Relaxed point defects in LaRhO3 (Pnma)

Each is one defect in a periodic cell, named by the atoms that it adds and removes. Nearby atoms may have rearranged, and its site needn't be the most stable one. Unless it was free, the lattice is the bulk crystal's, which may come from another functional.

Rh in place of one O atom (La16O47Rh17, charge +3), loosely relaxed in r2SCAN:
80
Lattice="0 0 11.0331 -5.7495 -7.9039 5.5165 5.7495 -7.9039 5.5165" pbc="T T T"
La -0.335 -2.012 2.826
O 1.109 -3.628 3.859
O -1.748 -3.589 4.451
O -0.306 -5.926 5.054
La -2.764 -5.927 5.33
Rh 0.005 -0.027 5.517
Rh -0.035 -7.873 5.555
La 3.306 -5.93 5.604
Rh -0.035 -3.981 5.556
O 0.144 -1.996 6.053
O -4.024 -7.583 6.615
O 1.753 -7.508 6.58
O 1.753 -4.347 6.581
O 4.633 -7.526 7.193
O -1.138 -7.603 7.287
O -1.139 -4.256 7.282
O -2.798 -10.014 7.792
O 3.041 -9.866 7.757
Rh -2.206 -5.93 8.177
La 0.626 -5.929 8.193
Rh -2.931 -8.025 8.333
Rh 2.921 -7.911 8.278
La -0.34 -9.905 8.39
La -0.342 -1.95 8.392
O 2.919 -5.928 8.806
O 1.166 -11.486 9.346
O -4.654 -8.247 9.335
O 1.181 -8.281 9.351
O 1.179 -3.576 9.352
O 4.046 -8.318 9.948
O -1.724 -11.534 9.95
O -1.75 -8.364 9.984
O -1.751 -3.491 9.978
O 0.008 -13.831 10.525
O -0.145 -5.928 10.478
Rh 0.023 -11.84 11.038
La -3.226 -9.957 10.982
La 2.548 -9.859 10.96
Rh -0.005 -7.893 11.021
Rh -0.006 -3.964 11.021
La 3.243 -5.927 11.132
La -2.512 -5.925 11.222
O 0.14 -9.865 11.537
O 0.141 -1.991 11.536
O 1.723 -12.166 12.127
O -4.019 -7.554 12.088
O 1.702 -7.483 12.11
O 1.699 -4.379 12.115
O -1.116 -12.233 12.711
O -1.154 -7.513 12.69
O 4.581 -7.522 12.7
O -1.153 -4.341 12.691
O -2.709 -9.894 13.276
O 2.954 -9.746 13.314
La 0.297 -13.835 13.725
Rh -2.83 -11.849 13.796
Rh 2.813 -11.742 13.84
Rh -2.873 -7.936 13.757
Rh 2.852 -7.851 13.788
La 0.322 -5.929 13.757
Rh 2.85 -4.002 13.791
La -0.335 -9.843 13.864
O -3.041 -5.928 14.092
O 2.729 -5.927 14.363
O 1.097 -11.511 14.852
O -4.583 -8.273 14.861
O 1.109 -8.224 14.889
O -1.704 -11.442 15.465
O -1.75 -8.265 15.485
O 4.027 -8.233 15.462
O -0.096 -13.833 16.052
La -3.206 -9.898 16.472
La 2.525 -9.802 16.496
Rh 0.003 -11.83 16.55
Rh -5.726 -7.919 16.554
O 0.142 -9.86 17.086
O 1.728 -12.206 17.606
O -1.172 -12.242 18.216
La 0.304 -13.832 19.183
Rh 2.877 -11.823 19.274

Rh in place of one O atom (La16O47Rh17, charge -1), loosely relaxed in r2SCAN:
80
Lattice="0 0 11.0331 -5.7495 -7.9039 5.5165 5.7495 -7.9039 5.5165" pbc="T T T"
La -0.359 -1.988 2.834
O 1.169 -3.553 3.794
O -1.738 -3.537 4.463
O -0.146 -5.928 4.988
Rh 0.004 -3.936 5.489
La -2.504 -5.928 5.647
La 3.288 -5.929 5.635
O 0.14 -1.972 6.029
O 1.757 -7.536 6.543
O 1.757 -4.319 6.543
O -4.043 -7.512 6.569
O -1.141 -7.562 7.155
O 4.634 -7.509 7.223
O -1.14 -4.294 7.156
O -2.717 -10.039 7.626
O 3.004 -9.874 7.73
La 0.452 -5.928 8.072
Rh -2.926 -8.013 8.215
Rh 2.865 -11.824 8.315
La -0.392 -9.877 8.334
Rh 2.888 -7.904 8.26
La -0.393 -1.978 8.335
O 2.778 -5.928 8.788
Rh -2.239 -5.931 9.041
O 1.129 -11.441 9.345
O -4.619 -8.338 9.327
O 1.129 -8.268 9.313
O 1.128 -3.589 9.314
O -1.724 -11.457 9.931
O -1.717 -8.347 9.923
O 4.015 -8.283 9.946
O -1.717 -3.51 9.926
O -0.268 -5.927 10.434
O -0.114 -13.831 10.535
La -3.234 -9.887 10.911
La 2.491 -9.843 10.918
Rh 0 -11.836 11.036
Rh -0.007 -7.884 11.017
Rh 5.745 -7.906 11.017
Rh -0.007 -3.972 11.019
Rh 0 -0.02 11.035
La 3.274 -5.929 11.097
La -2.56 -5.927 11.496
O 0.14 -9.865 11.568
O 0.141 -1.99 11.568
O 1.707 -12.247 12.088
O 1.729 -7.442 12.078
O 1.729 -4.414 12.079
O -4.083 -7.557 12.167
O -1.116 -12.249 12.74
O 4.61 -7.463 12.699
O -1.113 -7.543 12.776
O -1.112 -4.311 12.777
O 3.03 -9.722 13.144
O -2.745 -9.886 13.247
La 0.449 -13.833 13.696
Rh 2.826 -11.749 13.734
La 0.432 -5.929 13.731
Rh -2.862 -11.856 13.777
Rh -2.885 -7.935 13.83
Rh 2.885 -7.848 13.761
Rh 2.885 -4.007 13.761
La -0.358 -9.867 13.868
O -3.03 -5.928 14.337
O 2.754 -5.928 14.423
O 1.132 -11.423 14.845
O 1.168 -8.301 14.826
O -4.621 -8.32 14.861
O 4.025 -8.304 15.447
O -1.734 -11.477 15.462
O -1.738 -8.32 15.495
O -0.085 -13.832 15.984
La -3.258 -9.916 16.434
La 2.514 -9.87 16.427
Rh -0.005 -11.854 16.533
Rh 0.003 -7.92 16.522
O 0.14 -9.884 17.062
O 1.665 -12.202 17.686
O -1.14 -12.298 18.214
La 0.31 -13.832 19.281

Rh in place of one O atom (La16O47Rh17, charge +2, atomic moments summing to 1 μB), loosely relaxed in r2SCAN:
80
Lattice="0 0 11.0331 -5.7495 -7.9039 5.5165 5.7495 -7.9039 5.5165" pbc="T T T"
La -0.34 -2.014 2.83
O 1.11 -3.621 3.849
O -1.749 -3.588 4.451
O -0.307 -5.928 5.053
La -2.768 -5.928 5.329
Rh 0.002 -0.021 5.523
Rh -0.031 -7.878 5.554
La 3.311 -5.929 5.603
Rh -0.031 -3.977 5.554
O 0.145 -1.992 6.059
O -4.033 -7.571 6.612
O 1.758 -7.506 6.578
O 1.758 -4.349 6.579
O 4.634 -7.518 7.194
O -1.13 -7.615 7.298
O -1.129 -4.242 7.298
O -2.785 -10.019 7.761
O 3.039 -9.864 7.751
Rh -2.185 -5.929 8.151
La 0.631 -5.928 8.191
Rh -2.949 -8.019 8.345
Rh 2.921 -7.909 8.28
La -0.357 -9.9 8.392
La -0.357 -1.955 8.391
O 2.917 -5.928 8.819
O 1.163 -11.482 9.338
O -4.666 -8.259 9.339
O 1.181 -8.289 9.351
O 1.181 -3.568 9.352
O -1.73 -11.524 9.951
O -1.755 -8.373 9.994
O 4.043 -8.32 9.956
O -1.755 -3.482 9.994
O 0.007 -13.832 10.505
O -0.136 -5.928 10.476
Rh 0.019 -11.842 11.032
La -3.233 -9.955 10.979
La 2.536 -9.865 10.955
Rh -0.002 -7.896 11.024
Rh -0.003 -3.96 11.024
La 3.246 -5.928 11.142
La -2.502 -5.93 11.199
O 0.135 -9.869 11.55
O 0.137 -1.987 11.55
O 1.717 -12.187 12.129
O -4.014 -7.549 12.081
O 1.704 -7.477 12.111
O 1.702 -4.383 12.114
O -1.115 -12.24 12.712
O -1.149 -7.51 12.694
O 4.585 -7.512 12.711
O -1.149 -4.345 12.694
O -2.711 -9.896 13.269
O 2.968 -9.741 13.276
La 0.324 -13.833 13.712
Rh -2.829 -11.851 13.798
Rh -2.871 -7.935 13.753
Rh 2.855 -7.847 13.795
La 0.324 -5.929 13.759
Rh 2.853 -4.009 13.796
Rh 2.802 -11.74 13.863
La -0.341 -9.841 13.864
O -3.031 -5.928 14.095
O 2.701 -5.928 14.376
O 1.086 -11.497 14.858
O -4.586 -8.279 14.854
O 1.11 -8.234 14.883
O -1.707 -11.44 15.472
O -1.75 -8.268 15.485
O 4.02 -8.237 15.466
O -0.091 -13.832 16.042
La -3.214 -9.894 16.472
La 2.517 -9.803 16.495
Rh -5.73 -7.918 16.548
Rh 0.001 -11.834 16.557
O 0.143 -9.863 17.094
O 1.735 -12.211 17.598
O -1.167 -12.249 18.227
La 0.323 -13.832 19.171
Rh 2.878 -11.824 19.27
